Relaxed structures from a DFT study of interstitial N at the coincidence interface of B20 CoSi(001) with O-terminated α-quartz SiO2(0001)

They can include metastable forms and reference structures, such as a clean host or a free molecule. Learned potentials proposed many of the starting structures, and made any amorphous part.

A slab (Co81NO84Si116, net moment 19.3 μB), relaxed in r2SCAN with the first 53 atoms held:
282
Lattice="8.7644 0 0 -4.3822 17.5288 0 0 0 35.24" pbc="T T F"
Si 1.779 1.91 15.223
Si 1.935 6.838 15.227
Si 5.923 9.866 15.174
Si 1.665 12.05 15.224
Si -2.712 14.77 15.237
Si 5.79 0.029 15.268
Si 5.902 5.007 15.296
O 5.599 11.293 15.894
O 2.257 5.487 15.989
O 2.32 0.68 16.086
O -2.026 13.551 16.119
O 5.605 1.396 16.151
O 0.958 2.953 16.174
O -3.425 15.816 16.23
O 1.158 16.252 16.186
O 5.63 6.295 16.271
O 6.083 8.739 16.335
O 1.351 13.187 16.349
O 1.503 8 16.36
O 1.635 10.843 16.373
O 6.093 3.86 16.478
Si -2.283 12.115 17.011
Si 5.41 2.585 17.376
Si 5.689 7.503 17.513
Co 2.191 9.478 17.699
Si 1.246 11.928 17.727
Si 1.324 3.064 17.773
Si 1.353 16.142 17.834
Si -3.097 16.15 17.826
Co 2.169 0.791 17.932
Co 6.529 5.221 17.875
Co 2.159 5.287 17.875
Si 1.224 7.343 17.906
Co -2.199 9.685 18.043
Co 2.145 14.01 18.05
Co 6.538 0.801 18.093
Co -2.212 14.024 18.121
Si -0.047 0.686 18.599
Si -0.047 5.081 18.567
Si -0.059 9.455 18.641
Si 4.325 13.792 18.649
Co 3.506 2.916 18.703
Si 4.292 5.077 18.677
Si 4.324 9.534 18.676
Co -0.844 11.763 18.687
Si 4.316 0.619 18.761
Co 7.871 2.94 18.836
Co -0.959 7.318 18.767
Co 3.523 7.393 18.766
Si -0.055 13.936 18.759
Co 3.342 11.687 18.855
Co -0.933 16.084 18.909
Co 3.48 16.097 18.883
O 3.842 3.492 6.537
O -0.761 5.769 6.503
O 3.689 8.118 6.612
O -0.444 11.119 6.56
O -0.393 16.171 6.606
O 7.131 1.283 6.724
O 3.472 12.954 6.708
O 6.386 2.271 7.751
O 1.08 4.444 7.755
O 1.139 9.522 7.784
O 2.355 15.03 7.893
O 2.38 5.024 8.036
Si -0.189 5.53 7.994
O 1.039 14.419 8.017
Si 3.525 3.781 8.101
Si 3.524 8.789 8.071
O 2.447 10.085 8.075
Si -0.08 10.649 8.059
Si 3.442 13.761 8.103
Si -0.117 15.637 8.099
Si 7.636 1.364 8.263
O 4.829 14.461 8.539
O 0.286 1.996 8.62
O 4.854 9.466 8.68
O 0.423 6.81 8.759
O -1.326 9.938 8.792
O -1.361 14.913 8.827
O 2.884 2.528 8.909
O 4.75 4.413 8.938
O 7.407 4.907 8.923
O 2.998 7.632 9.075
O 0.457 11.795 9.057
O 0.416 16.816 9.071
O 7.341 0.172 9.296
O 2.976 12.816 9.33
Si 6.136 9.559 9.647
Si -2.73 14.595 9.6
Si 1.5 2.196 9.671
Si 6.109 4.523 9.796
Si 1.608 7.197 9.773
Si 1.656 12.221 10.035
Si 1.652 17.111 10.053
O 6.428 8.148 10.384
O -2.52 13.221 10.431
O 1.637 0.839 10.512
O 6.427 3.104 10.526
O 1.1 8.461 10.645
O 1.168 3.408 10.688
O -3.1 15.753 10.662
O 1.892 5.974 10.789
O 5.814 10.652 10.802
O 2.117 15.766 10.814
O 2.127 10.934 10.895
O 5.865 5.637 10.952
O 5.539 0.687 11.129
O 1.072 13.332 11.067
Si -2.838 12.088 11.517
Si -2.987 17.12 11.492
Si 1.47 4.672 11.627
Si 6.085 7.111 11.561
Si 1.509 9.65 11.632
Si 5.984 2.116 11.729
Si 1.546 14.664 11.841
O 4.736 7.595 12.316
O 4.552 12.427 12.31
O 0.133 10.053 12.371
O 4.406 17.28 12.363
O 4.736 2.749 12.52
O 0.103 4.933 12.456
O -1.695 17.076 12.46
O 2.694 4.413 12.646
O -1.656 12.009 12.64
O 0.276 15.274 12.616
O 7.243 1.902 12.726
O -1.481 7.049 12.664
O 2.619 9.182 12.7
O 2.723 14.293 12.889
Si 8.182 0.796 13.449
Si 3.84 8.401 13.373
Si -0.637 11.012 13.386
Si -0.649 16.324 13.413
Si 3.78 3.597 13.492
Si -0.537 6.007 13.468
Si 3.833 13.283 13.465
O 0.701 1.518 14.086
O 0.283 17.454 14.11
O 0.656 6.79 14.221
O 4.749 9.493 14.164
O 0.44 11.906 14.207
O 4.72 4.654 14.304
O 4.942 14.136 14.267
O -1.428 10.051 14.431
O 3.053 2.635 14.542
O 3.242 7.378 14.458
O 3.066 12.247 14.476
O -1.493 15.45 14.474
O 7.266 0.055 14.584
O 7.303 5.211 14.552
Co 1.252 2.034 20.02
Si 6.476 4.25 20.007
Si 2.146 4.278 20.016
Co 5.619 6.396 20.032
Si 2.136 8.649 20.031
Co 1.223 10.751 19.996
Co 5.62 2.052 20.082
Co 1.255 6.406 20.055
Si 6.481 8.627 20.07
Co 5.625 10.806 20.12
Si -2.287 12.99 20.1
Si 2.11 13.035 20.116
Co -3.164 15.181 20.122
Si -2.282 17.413 20.116
Si 2.13 17.413 20.122
Co 1.239 15.188 20.168
Si 3.474 2.075 20.882
Si 7.876 2.07 20.899
Co 4.37 4.196 20.943
Si -0.893 6.44 20.859
Si 3.491 6.448 20.877
Si -0.913 10.829 20.865
Si 3.488 10.824 20.916
Si 3.492 15.199 20.942
Co 0.022 4.19 20.963
Co 0.008 8.588 20.971
Co 4.384 8.582 20.978
Co 0.011 12.944 21.002
Co 4.36 12.947 21.039
Si -0.915 15.204 20.97
Co 0.009 17.353 21.037
Co 4.374 17.351 21.034
Co 2.175 5.115 22.215
Co 6.563 5.115 22.181
Co -2.212 9.498 22.232
Co 2.179 9.523 22.219
Co 2.158 0.754 22.251
Co 6.567 0.76 22.259
Si 1.306 2.881 22.296
Si 5.667 2.895 22.281
Si 1.308 7.249 22.269
Si 5.692 7.249 22.279
Si 1.293 11.634 22.319
Si 5.701 11.642 22.339
Co -2.211 13.876 22.274
Co 2.196 13.889 22.285
Si -3.09 16.017 22.347
Si 1.295 16.031 22.363
Si -0.076 5.083 23.082
Si 4.309 5.069 23.09
Co -0.941 7.311 23.131
Co 3.449 7.3 23.133
Si 4.328 9.448 23.124
Si -0.09 9.47 23.105
Si -0.067 13.835 23.134
Si -0.078 0.696 23.158
Si 4.266 0.704 23.159
Co 3.435 2.935 23.163
Co 7.789 2.952 23.15
Co -0.931 11.68 23.186
Co 3.415 11.708 23.198
Si 4.327 13.828 23.18
Co -0.956 16.112 23.195
Co 3.418 16.063 23.209
Co 5.586 2.019 24.403
Co 1.242 6.375 24.408
Co 5.629 6.37 24.417
Si 2.154 8.605 24.439
Co 1.284 10.731 24.432
Co 1.236 2.023 24.455
Si 2.114 4.238 24.489
Si 6.504 4.264 24.519
Si 6.524 8.613 24.51
Co 5.64 10.755 24.473
Co -3.15 15.145 24.493
Co 1.298 15.143 24.478
Si -2.236 12.987 24.575
Si -2.311 17.375 24.59
Si 2.102 17.389 24.557
Si 2.154 12.98 24.679
Si -0.93 15.136 25.189
Si 3.452 2.076 25.335
Si 7.885 2.09 25.29
Co -0.02 4.229 25.329
Si -0.876 6.449 25.316
Si 3.518 6.434 25.313
Co 4.4 8.536 25.342
Co -0.001 8.598 25.291
Co -0.026 13.034 25.327
Co 4.294 17.364 25.337
Co 4.37 4.211 25.351
Si 3.52 10.817 25.358
Si -0.78 10.865 25.447
Co 4.402 12.937 25.408
Si 3.514 15.136 25.426
Co -0.052 17.359 25.465
Co 2.244 9.433 26.545
Co 6.458 0.991 26.561
Co 2.163 5.146 26.579
Co 6.552 5.183 26.621
Si 1.312 7.333 26.611
Co -2.162 9.496 26.615
Co 2.094 0.778 26.681
Co -2.141 13.889 26.773
Si 1.219 2.939 26.87
Si 5.67 7.286 26.947
Co 1.151 11.51 26.871
Si 5.755 11.575 26.917
Co 2.202 13.78 26.935
Si 5.606 3.05 26.985
Co 0.212 15.364 27.062
Co 2.46 16.285 27.129
Co -3.916 15.861 27.308
Si -1.774 16.216 27.342
Si 8.569 0.707 27.446
N 0.818 17.171 27.4
Co 7.82 2.958 27.457
Co 3.401 3.052 27.501
Si 4.308 5.172 27.53
Co -0.825 7.34 27.498
Co 3.411 7.294 27.492
Si 4.379 9.414 27.528
Si -0.034 9.495 27.525
Co 3.498 11.54 27.506
Si 4.123 0.972 27.644
Si -0.092 5.051 27.595
Si -0.134 13.173 27.614
Si 4.524 13.542 27.642
Si 1.524 6.382 28.737
Si 1.973 10.357 28.741
Si 3.242 15.137 28.86

A slab (Co81NO84Si116, net moment 16.3 μB), relaxed in r2SCAN with the first 53 atoms held:
282
Lattice="8.7644 0 0 -4.3822 17.5288 0 0 0 35.24" pbc="T T F"
Si 1.779 1.91 15.223
Si 1.935 6.838 15.227
Si 5.923 9.866 15.174
Si 1.665 12.05 15.224
Si -2.712 14.77 15.237
Si 5.79 0.029 15.268
Si 5.902 5.007 15.296
O 5.599 11.293 15.894
O 2.257 5.487 15.989
O 2.32 0.68 16.086
O -2.026 13.551 16.119
O 5.605 1.396 16.151
O 0.958 2.953 16.174
O -3.425 15.816 16.23
O 1.158 16.252 16.186
O 5.63 6.295 16.271
O 6.083 8.739 16.335
O 1.351 13.187 16.349
O 1.503 8 16.36
O 1.635 10.843 16.373
O 6.093 3.86 16.478
Si -2.283 12.115 17.011
Si 5.41 2.585 17.376
Si 5.689 7.503 17.513
Co 2.191 9.478 17.699
Si 1.246 11.928 17.727
Si 1.324 3.064 17.773
Si 1.353 16.142 17.834
Si -3.097 16.15 17.826
Co 2.169 0.791 17.932
Co 6.529 5.221 17.875
Co 2.159 5.287 17.875
Si 1.224 7.343 17.906
Co -2.199 9.685 18.043
Co 2.145 14.01 18.05
Co 6.538 0.801 18.093
Co -2.212 14.024 18.121
Si -0.047 0.686 18.599
Si -0.047 5.081 18.567
Si -0.059 9.455 18.641
Si 4.325 13.792 18.649
Co 3.506 2.916 18.703
Si 4.292 5.077 18.677
Si 4.324 9.534 18.676
Co -0.844 11.763 18.687
Si 4.316 0.619 18.761
Co 7.871 2.94 18.836
Co -0.959 7.318 18.767
Co 3.523 7.393 18.766
Si -0.055 13.936 18.759
Co 3.342 11.687 18.855
Co -0.933 16.084 18.909
Co 3.48 16.097 18.883
N -1.238 6.549 5.962
O -0.066 10.762 6.544
O -0.34 15.934 6.539
O 7.308 1.115 6.631
O -0.237 5.642 6.678
O 6.862 7.16 6.67
O 3.554 12.743 6.709
O 2.998 5.656 7.193
O 4.04 6.699 7.298
O 6.436 2.134 7.527
O 2.494 9.225 7.69
O 2.398 14.845 7.943
O 1.086 8.903 7.952
O 1.073 14.247 7.965
Si 0.036 10.235 8.061
Si 3.47 13.55 8.093
Si -0.086 15.465 8.053
Si 7.652 1.301 8.205
Si 3.506 7.989 8.24
Si -0.173 5.435 8.296
Si 2.922 4.45 8.393
O 0.232 2.033 8.649
O 1.274 4.708 8.588
O 4.845 8.803 8.646
O -1.361 9.634 8.646
O 4.841 14.246 8.585
O 2.758 2.815 8.694
O 7.194 4.743 8.794
O -1.344 14.758 8.772
O 0.442 16.654 9.019
O 4.405 4.633 9.079
O 0.516 11.397 9.086
O -0.033 6.792 9.178
O 7.325 0.135 9.257
O 2.953 12.573 9.28
O 2.71 7.255 9.431
Si 6.102 9.331 9.549
Si 1.528 2.218 9.602
Si -2.697 14.489 9.596
Si 5.89 4.496 9.739
Si 1.622 12.081 10.037
Si 1.654 17.02 10.006
Si 1.239 7.146 10.105
O 1.813 0.797 10.327
O 6.15 3.034 10.408
O 5.683 10.639 10.431
O -2.449 13.196 10.543
O -3.063 15.744 10.541
O 6.453 8.165 10.605
O 1.205 3.243 10.824
O 0.909 8.556 10.799
O 2.155 15.708 10.799
O 5.859 5.584 10.932
O 1.006 13.311 10.91
O 5.499 0.584 11.076
O 2.104 10.945 11.086
O 1.448 5.949 11.169
Si -2.729 11.88 11.413
Si -2.862 17.108 11.365
Si 6.261 6.963 11.635
Si 5.965 2.016 11.655
Si 1.46 4.477 11.811
Si 1.685 9.563 11.775
Si 1.597 14.553 11.772
O 3.042 8.877 12.291
O -1.39 11.513 12.289
O -1.546 16.974 12.301
O -4.2 17.301 12.293
O -1.132 6.732 12.446
O 7.337 1.835 12.502
O 2.905 4.345 12.507
O 4.818 12.187 12.459
O 2.862 14.043 12.649
O 4.839 2.579 12.65
O 5.13 7.329 12.727
O 0.419 15.167 12.698
O 0.272 4.48 12.906
O 0.652 9.834 12.978
Si 8.229 0.78 13.36
Si 4.025 8.273 13.391
Si 3.937 13.136 13.43
Si -0.585 16.252 13.37
Si 3.862 3.524 13.49
Si -0.402 5.803 13.532
Si -0.478 10.869 13.45
O 0.699 1.509 14.088
O 0.27 17.41 14.119
O 0.696 6.754 14.211
O 4.748 9.507 14.163
O 4.753 4.622 14.29
O 0.361 12.004 14.266
O 4.925 14.094 14.287
O 3.056 12.182 14.441
O -1.527 15.431 14.401
O 7.239 0.087 14.487
O 3.036 2.652 14.538
O 3.229 7.42 14.479
O -1.417 10.024 14.461
O 7.314 5.239 14.62
Co 1.252 2.034 20.023
Si 6.476 4.248 20.008
Si 2.147 4.277 20.018
Co 5.62 6.394 20.034
Si 2.136 8.648 20.03
Co 1.223 10.751 19.994
Co 5.621 2.05 20.086
Co 1.255 6.405 20.055
Si 6.482 8.627 20.069
Co 5.625 10.805 20.118
Si -2.287 12.989 20.098
Si 2.11 13.036 20.115
Co -3.168 15.181 20.121
Si -2.28 17.413 20.116
Si 2.131 17.414 20.125
Co 1.239 15.19 20.169
Si 3.477 2.074 20.885
Si 7.874 2.07 20.901
Co 4.373 4.194 20.947
Si -0.892 6.439 20.859
Si 3.491 6.447 20.877
Si -0.913 10.83 20.863
Si 3.488 10.824 20.914
Si 3.489 15.205 20.947
Co 0.023 4.188 20.967
Co 0.009 8.587 20.969
Co 4.385 8.581 20.978
Co 0.008 12.946 20.999
Co 4.361 12.95 21.035
Si -0.916 15.204 20.968
Co 0.01 17.352 21.042
Co 4.374 17.357 21.031
Co 2.178 5.114 22.218
Co 6.566 5.114 22.182
Co -2.211 9.5 22.23
Co 2.181 9.522 22.214
Co 2.164 0.758 22.251
Co 6.571 0.762 22.27
Si 1.309 2.881 22.302
Si 5.667 2.892 22.29
Si 1.31 7.249 22.268
Si 5.694 7.25 22.278
Si 1.29 11.634 22.313
Si 5.701 11.643 22.337
Co -2.219 13.878 22.27
Co 2.192 13.883 22.28
Si -3.094 16.021 22.341
Si 1.296 16.032 22.37
Si -0.074 5.085 23.086
Si 4.312 5.069 23.093
Co -0.94 7.315 23.128
Co 3.452 7.301 23.131
Si 4.329 9.449 23.123
Si -0.09 9.471 23.101
Si -0.077 13.842 23.131
Si -0.072 0.694 23.164
Si 4.271 0.692 23.172
Co 3.438 2.93 23.17
Co 7.79 2.953 23.154
Co -0.932 11.683 23.183
Co 3.419 11.704 23.19
Si 4.324 13.833 23.172
Co -0.973 16.106 23.182
Co 3.423 16.078 23.206
Co 5.602 2.011 24.413
Co 1.248 6.378 24.406
Co 5.635 6.376 24.412
Si 2.156 8.604 24.438
Co 1.282 10.722 24.421
Co 1.235 2.017 24.457
Si 2.121 4.236 24.495
Si 6.509 4.263 24.527
Si 6.525 8.62 24.512
Co 5.638 10.759 24.471
Co 1.295 15.129 24.469
Co -3.155 15.155 24.49
Si -2.238 12.995 24.571
Si 2.14 12.964 24.634
Si -2.289 17.381 24.614
Si 2.101 17.386 24.602
Si -0.932 15.155 25.202
Si 3.469 2.074 25.344
Si 7.873 2.109 25.301
Co -0.01 4.24 25.331
Co 4.376 4.221 25.341
Si 3.526 6.439 25.31
Si -0.872 6.46 25.309
Co 4.401 8.543 25.34
Co -0.001 8.604 25.291
Co -0.035 13.04 25.322
Si 3.516 10.824 25.357
Si -0.788 10.868 25.437
Co 4.409 12.943 25.4
Si 3.523 15.116 25.408
Co 4.306 17.385 25.366
Co -0.034 17.351 25.455
Co 2.244 9.432 26.542
Co 6.477 1 26.637
Co 2.173 5.157 26.578
Co 6.558 5.204 26.616
Si 1.31 7.335 26.617
Co -2.173 9.514 26.616
Co 2.138 0.795 26.705
Co 2.158 13.722 26.845
Co -2.207 13.922 26.773
Co 2.2 16.276 26.793
Si 1.25 2.964 26.89
Si 5.668 7.298 26.944
Co 1.134 11.484 26.861
Si 5.733 11.61 26.937
Si 5.626 3.084 27.015
Co 0.211 15.159 27.09
Co -3.919 16.029 27.33
Si -0.124 0.847 27.443
Co 7.837 3.014 27.449
Si -1.64 16.284 27.387
Si 4.362 0.894 27.501
Co 3.43 3.018 27.474
Si 4.304 5.168 27.529
Co 3.415 7.303 27.489
Co -0.831 7.356 27.491
Si 4.374 9.432 27.524
Si -0.041 9.504 27.526
Co 3.488 11.563 27.497
Si -0.073 5.094 27.585
Si -0.268 13.034 27.609
Si 4.428 13.633 27.632
Si 2.879 15.206 28.612
Si 1.582 6.373 28.744
Si 1.988 10.357 28.739

A slab (Co81O84Si116, net moment 17.3 μB), relaxed in r2SCAN with the first 53 atoms held:
281
Lattice="8.7644 0 0 -4.3822 17.5288 0 0 0 35.24" pbc="T T F"
Si 1.779 1.91 15.223
Si 1.935 6.838 15.227
Si 5.923 9.866 15.174
Si 1.665 12.05 15.224
Si -2.712 14.77 15.237
Si 5.79 0.029 15.268
Si 5.902 5.007 15.296
O 5.599 11.293 15.894
O 2.257 5.487 15.989
O 2.32 0.68 16.086
O -2.026 13.551 16.119
O 5.605 1.396 16.151
O 0.958 2.953 16.174
O -3.425 15.816 16.23
O 1.158 16.252 16.186
O 5.63 6.295 16.271
O 6.083 8.739 16.335
O 1.351 13.187 16.349
O 1.503 8 16.36
O 1.635 10.843 16.373
O 6.093 3.86 16.478
Si -2.283 12.115 17.011
Si 5.41 2.585 17.376
Si 5.689 7.503 17.513
Co 2.191 9.478 17.699
Si 1.246 11.928 17.727
Si 1.324 3.064 17.773
Si 1.353 16.142 17.834
Si -3.097 16.15 17.826
Co 2.169 0.791 17.932
Co 6.529 5.221 17.875
Co 2.159 5.287 17.875
Si 1.224 7.343 17.906
Co -2.199 9.685 18.043
Co 2.145 14.01 18.05
Co 6.538 0.801 18.093
Co -2.212 14.024 18.121
Si -0.047 0.686 18.599
Si -0.047 5.081 18.567
Si -0.059 9.455 18.641
Si 4.325 13.792 18.649
Co 3.506 2.916 18.703
Si 4.292 5.077 18.677
Si 4.324 9.534 18.676
Co -0.844 11.763 18.687
Si 4.316 0.619 18.761
Co 7.871 2.94 18.836
Co -0.959 7.318 18.767
Co 3.523 7.393 18.766
Si -0.055 13.936 18.759
Co 3.342 11.687 18.855
Co -0.933 16.084 18.909
Co 3.48 16.097 18.883
O 7.289 1.104 6.624
O -1.402 6.571 6.617
O -0.058 10.847 6.584
O 3.559 12.908 6.614
O -0.401 16.086 6.603
O -0.328 5.762 6.705
O 2.98 5.662 7.191
O 4.029 6.697 7.296
O 6.423 2.122 7.529
O 2.458 9.201 7.667
O 2.312 14.8 7.84
O 1.058 8.883 7.988
Si 0.021 10.223 8.067
Si 3.437 13.571 8.073
O 1 14.227 8.092
Si -0.127 15.484 8.062
Si 7.637 1.281 8.197
Si 3.487 7.988 8.23
Si 2.902 4.45 8.378
Si -0.212 5.436 8.353
O 1.237 4.701 8.523
O 0.218 2.01 8.643
O 4.821 8.807 8.642
O -1.38 9.606 8.627
O 4.798 14.248 8.604
O 2.733 2.82 8.688
O 7.177 4.707 8.81
O -1.385 14.745 8.75
O 0.413 16.673 9.028
O 4.381 4.63 9.076
O 0.479 11.379 9.112
O 7.311 0.113 9.248
O -0.055 6.776 9.234
O 2.914 12.575 9.237
O 2.697 7.254 9.427
Si 6.088 9.316 9.54
Si 1.51 2.21 9.598
Si -2.722 14.483 9.597
Si 5.858 4.479 9.746
Si 1.609 12.071 10.029
Si 1.642 17.006 10.006
Si 1.24 7.145 10.127
O 1.807 0.798 10.335
O 6.108 3.014 10.41
O 5.687 10.626 10.431
O -2.467 13.187 10.537
O -3.068 15.741 10.546
O 6.433 8.145 10.594
O 1.178 3.252 10.803
O 0.902 8.543 10.833
O 2.139 15.671 10.763
O 5.843 5.568 10.937
O 1.005 13.273 10.946
O 2.133 10.923 11.049
O 5.514 0.557 11.102
O 1.474 5.934 11.169
Si -2.735 11.871 11.411
Si -2.864 17.105 11.369
Si 6.256 6.949 11.633
Si 5.965 2 11.666
Si 1.465 4.463 11.811
Si 1.697 9.568 11.776
Si 1.594 14.538 11.772
O 3.05 8.874 12.292
O -1.395 11.517 12.291
O -1.546 16.972 12.301
O -4.202 17.295 12.297
O -1.129 6.714 12.431
O 7.352 1.839 12.493
O 2.914 4.304 12.488
O 4.811 12.18 12.456
O 2.869 14.054 12.65
O 4.852 2.552 12.679
O 5.136 7.322 12.735
O 0.422 15.169 12.694
O 0.284 4.476 12.913
O 0.67 9.867 12.978
Si 8.232 0.781 13.359
Si 4.03 8.269 13.394
Si 3.938 13.136 13.428
Si -0.584 16.25 13.37
Si 3.87 3.511 13.496
Si -0.399 5.799 13.53
Si -0.479 10.879 13.452
O 0.705 1.51 14.082
O 0.27 17.407 14.119
O 0.696 6.756 14.208
O 4.748 9.506 14.163
O 4.755 4.622 14.284
O 0.352 12.014 14.276
O 4.928 14.09 14.286
O 3.052 12.181 14.435
O -1.527 15.429 14.4
O 7.238 0.093 14.485
O 3.23 7.417 14.479
O -1.417 10.023 14.457
O 3.039 2.655 14.551
O 7.314 5.24 14.617
Co 1.252 2.034 20.023
Si 6.476 4.248 20.008
Si 2.147 4.277 20.017
Co 5.619 6.394 20.034
Si 2.136 8.648 20.029
Co 1.223 10.751 19.994
Co 5.621 2.05 20.086
Co 1.255 6.404 20.056
Si 6.481 8.627 20.069
Co 5.625 10.805 20.118
Si -2.287 12.989 20.098
Si 2.11 13.036 20.115
Co -3.168 15.181 20.121
Si -2.28 17.414 20.116
Si 2.131 17.414 20.125
Co 1.239 15.19 20.169
Si 3.477 2.074 20.885
Si 7.874 2.07 20.901
Co 4.373 4.194 20.947
Si -0.892 6.439 20.86
Si 3.491 6.447 20.876
Si -0.913 10.83 20.863
Si 3.488 10.824 20.914
Si 3.489 15.205 20.948
Co 0.023 4.188 20.967
Co 0.009 8.586 20.969
Co 4.385 8.581 20.978
Co 0.008 12.946 20.999
Co 4.361 12.95 21.035
Si -0.916 15.204 20.968
Co 0.01 17.352 21.041
Co 4.374 17.357 21.031
Co 2.178 5.114 22.217
Co 6.565 5.114 22.182
Co -2.211 9.5 22.23
Co 2.18 9.522 22.214
Co 2.164 0.758 22.251
Co 6.571 0.762 22.27
Si 1.309 2.881 22.302
Si 5.667 2.892 22.29
Si 1.31 7.249 22.268
Si 5.694 7.25 22.278
Si 1.29 11.634 22.313
Si 5.701 11.643 22.337
Co -2.22 13.878 22.27
Co 2.192 13.883 22.28
Si -3.094 16.021 22.341
Si 1.296 16.032 22.37
Si -0.074 5.085 23.086
Si 4.312 5.069 23.093
Co -0.94 7.315 23.128
Co 3.451 7.301 23.131
Si 4.329 9.449 23.123
Si -0.091 9.471 23.101
Si -0.077 13.842 23.131
Si -0.072 0.694 23.164
Si 4.271 0.692 23.172
Co 3.437 2.93 23.17
Co 7.79 2.953 23.154
Co -0.932 11.683 23.183
Co 3.419 11.704 23.19
Si 4.324 13.832 23.172
Co -0.973 16.105 23.182
Co 3.423 16.078 23.206
Co 5.601 2.012 24.413
Co 1.247 6.378 24.406
Co 5.635 6.376 24.412
Si 2.156 8.604 24.438
Co 1.282 10.722 24.421
Co 1.235 2.016 24.457
Si 2.12 4.236 24.495
Si 6.509 4.263 24.527
Si 6.525 8.62 24.512
Co 5.638 10.759 24.471
Co 1.294 15.129 24.469
Co -3.155 15.155 24.49
Si -2.239 12.995 24.571
Si 2.14 12.964 24.634
Si -2.289 17.38 24.614
Si 2.1 17.386 24.602
Si -0.932 15.155 25.202
Si 3.469 2.074 25.344
Si 7.873 2.109 25.301
Co -0.01 4.24 25.331
Co 4.376 4.221 25.341
Si 3.526 6.439 25.311
Si -0.873 6.461 25.309
Co 4.401 8.543 25.34
Co -0.001 8.604 25.291
Co -0.035 13.04 25.322
Si 3.516 10.824 25.357
Si -0.789 10.868 25.437
Co 4.409 12.943 25.4
Si 3.522 15.115 25.408
Co 4.307 17.385 25.366
Co -0.034 17.351 25.455
Co 2.244 9.432 26.541
Co 6.477 1 26.637
Co 2.173 5.157 26.578
Co 6.558 5.204 26.616
Si 1.31 7.335 26.616
Co -2.173 9.514 26.616
Co 2.138 0.795 26.705
Co 2.158 13.722 26.846
Co -2.207 13.921 26.773
Co 2.2 16.276 26.793
Si 1.249 2.964 26.89
Si 5.668 7.298 26.944
Co 1.133 11.484 26.861
Si 5.733 11.61 26.937
Si 5.626 3.084 27.015
Co 0.212 15.159 27.09
Co -3.919 16.029 27.329
Si -0.124 0.847 27.443
Co 7.836 3.014 27.449
Si -1.64 16.284 27.387
Si 4.362 0.894 27.501
Co 3.43 3.018 27.474
Si 4.304 5.168 27.529
Co 3.414 7.303 27.489
Co -0.831 7.356 27.492
Si 4.374 9.432 27.524
Si -0.041 9.504 27.526
Co 3.488 11.563 27.497
Si -0.073 5.094 27.585
Si -0.268 13.034 27.609
Si 4.428 13.633 27.632
Si 2.879 15.206 28.612
Si 1.581 6.373 28.744
Si 1.988 10.357 28.739
